Computed properties of Au3VS3Te (R3m)

This crystal was built from Cu3VS3Te (R3m; itself a constructed crystal) by replacing Cu by Au.

Method
PBEsol: plane-wave DFT (VASP), gave the structure
HSE06: hybrid DFT (VASP), relaxed for itself
SevenNet-l3i5: machine-learned potential, relaxed for itself
r2SCAN: meta-GGA DFT (GPAW), relaxed for itself

Computing times, on virtual CPUs of a shared Intel Xeon server
Method | k-points | One run
PBEsol (VASP) | 4×4×4 | not given
r2SCAN (GPAW) | 4×4×4 | 4 min on 2 CPUs
OFR2 (VASP) | 4×4×4 | not given
DD-RSH-CAM (VASP) | 2×2×2 | not given
HSE06 (VASP) | 3×3×3 | not given
SevenNet-l3i5 | n/a | under 1 s on 1 CPU
PBEsol+DMFT (w2dynamics) | 6×6×6 | not given
One run is the wall time to compute the 8-atom cell from scratch, at fixed geometry with those k-points, plus any analysis of its bands, orbitals and charges, which differs between methods. One run of DD-RSH-CAM (VASP) leaves out the run for its permittivity. Semilocal runs correct the energies, forces and stresses of HSE06 (VASP) for a coarse k-mesh, and a single run's time leaves them out. DMFT's k-points and times are for primitive cells, which can have fewer atoms, and one run covers its bands and all the iterations of its loop.

Spin-orbit coupling is left out of the properties listed below, though the crystal holds Te. The formation energy's elemental references include the S8 molecule. The HSE06 k-mesh is coarse, which can put its gap about 0.05 eV off.

Structure
The crystal is trigonal (R3m). Its primitive cell in fractional coordinates:
a, b, c = 5.84, 5.84, 5.84 Å; α, β, γ = 92.89°, 92.89°, 92.89°
S 0.9413 0.3734 0.9413
S 0.9413 0.9413 0.3734
S 0.3734 0.9413 0.9413
V 0.164 0.164 0.164
Au 0.171 0.6629 0.171
Au 0.171 0.171 0.6629
Au 0.6629 0.171 0.171
Te 0.4498 0.4498 0.4498

Stability
At 0 K, PBEsol finds no imaginary vibration at the zone centre, though SevenNet-l3i5 finds it unstable, with imaginary vibration at the zone centre (down to 28i cm⁻¹).

Properties
Property | PBEsol | HSE06 | SevenNet-l3i5 | r2SCAN
Band gap (eV) | 0.59 | 1.39 | n/a | 0.74
Formation energy (eV/atom) | −0.264 | −0.318 | −0.271 | −0.316
Volume per atom (Å³) | 24.80 | 26.31 | 29.09 | 26.11
Bulk modulus (GPa) | 39 | n/a | n/a | 34
Harmonic-mean hole mass (m_e) | 0.48 | 0.46 | n/a | 0.63
Shear modulus (GPa) | 18 | n/a | n/a | 16

In PBEsol the gap is indirect; the valence edge is mainly Au d and S p; the conduction edge is mainly V d. Dynamical mean-field theory (PBEsol+DMFT in w2dynamics; U = 4.9 eV and J = 0.64 eV on V d; a static U of 3 eV on S p and 2 eV on Te p) describes the paramagnet at 600 K. Such results depend on U and J, and a gap is typically 0.6 eV off. The paramagnet is an insulator, whose states are 3% V d just below the gap and 59% just above. It has a gap of about 0.4 eV and no large unscreened d moment.